Tetragonal Zr4RuCu from first principles

This crystal was derived from Zr4RuPd (P4/mmm; itself a constructed crystal) by replacing Pd by Cu.

The geometry is from r2SCAN (our DFT code, 500 eV cutoff) under symmetry constraints. Values from PBEsol (our DFT code) follow a separate relaxation.

Computing times, on virtual CPUs of a shared AMD EPYC server
Method | k-points | One run
r2SCAN (our DFT code) | 11×11×4 | 44 s on 1 CPU
PBEsol (our DFT code) | 11×11×4 | 24 s on 1 CPU
revTPSS (VASP) | 11×11×4 | not given
HSE06 (our DFT code) | 9×9×3 | 33 s on 4 CPUs
One run is the wall time to compute the 6-atom cell from scratch, at fixed geometry with those k-points, plus any analysis of its bands, orbitals and charges, which differs between methods.

The plasma energy is the unscreened one, from the bands' slopes on the Fermi surface, which was sampled on a fine grid of its own, and not on the k-mesh. It is not the plasmon's energy, which is shifted by transitions between bands. Among metals that have been measured, Drude fits to optical data mostly come within 10% of such values for simple and noble metals. They are up to about 40% lower for transition metals and their compounds, and lower still for strongly correlated ones. The mean over directions is a root mean square, and can be far from the value in any one direction: here the values in the basal plane and along c differ by a factor of up to 1.7. The resistivity is only the part that phonons cause in a perfect, ordered crystal, by the Boltzmann equation with harmonic phonons and no thermal expansion. In tests, half of 74 compounds measured 1.1 to 2 times r2SCAN's value, or 1.2 to 2.1 times PBEsol's, in part from their defects. A quarter measured more, carbides often several times as much, and a few about a third less than was computed. The mean over directions is the inverse of the mean conductivity, and is near a polycrystal's value.

Tetragonal, P4/mmm (No. 123), with a = 3.252 Å, c = 10.940 Å
Zr 2g (0, 0, 0.3424), 2h (1/2, 1/2, 0.1490)
Ru 1a (0, 0, 0)
Cu 1d (1/2, 1/2, 1/2)

Formation energy (eV/atom): r2SCAN gives −0.286, PBEsol gives −0.262
Volume per atom (Å³): r2SCAN gives 19.28, PBEsol gives 18.67
Resistivity from phonons at 300 K (mean over directions), in μΩ cm: r2SCAN gives 24.5, PBEsol gives 22.8
Drude plasma energy (mean over directions), in eV: r2SCAN gives 4.03, PBEsol gives 4.05

It has no band gap in r2SCAN. It has none in HSE06 either.

At 0 K, r2SCAN finds no imaginary vibration in a supercell of 192 atoms.